Trigonal Hf2Se3 from first principles

The starting structure is a guess, made by putting other elements into another crystal's structure, and relaxing or resizing it with learned potentials.

Structure relaxed by r2SCAN in the program VASP. Also run on that structure: the hybrid HSE06 (VASP). Relaxed separately: PBEsol (VASP) and the machine-learned potential PET-OMat-S.

Computing times, on virtual CPUs of a shared Intel Xeon server
Method | k-points | One run
r2SCAN (VASP) | 6×6×6 | not given
r2SCAN (GPAW) | 6×6×6 | 4.7 min on 8 CPUs
PBEsol (VASP) | 6×6×6 | not given
SCAN (VASP) | 6×6×6 | not given
TM (VASP) | 6×6×6 | not given
HSE06 (VASP) | 6×6×6 | not given
PET-OMat-S | n/a | under 1 s on 1 CPU
One run is the wall time to compute the 10-atom cell from scratch, at fixed geometry with those k-points, plus any analysis of its bands, orbitals and charges, which differs between methods. HSE06 (VASP) takes its exact exchange from every second k-point along each axis.

HSE06 tends to make a metal's bands too wide and its moments too large, so a GGA is often nearer to measurement. The density of states is a broadened average over interpolated bands, and can be 20% or more from the value at the Fermi level itself. The k-mesh alone can make changes of about 3% in the density of states, so its trend here is hardly resolved.

The crystal is trigonal, R-3 (No. 148, hexagonal axes), with a = 6.475 Å, c = 18.837 Å. Its sites are Se 18f (0.0077, 0.3348, 0.2524); Hf 3a (0, 0, 0), 3b (0, 0, 1/2), 6c (0, 0, 0.1649).

At 0 K, PBEsol finds no imaginary vibration at the zone centre.

Formation energy (eV/atom): r2SCAN gives −1.441, PBEsol gives −1.294, PET-OMat-S gives −1.252
Bulk modulus (GPa): PET-OMat-S gives 66
Density of states within 0.4 eV of E_F (states/eV per atom): r2SCAN gives 0.39, PBEsol gives 0.40, HSE06 gives 0.30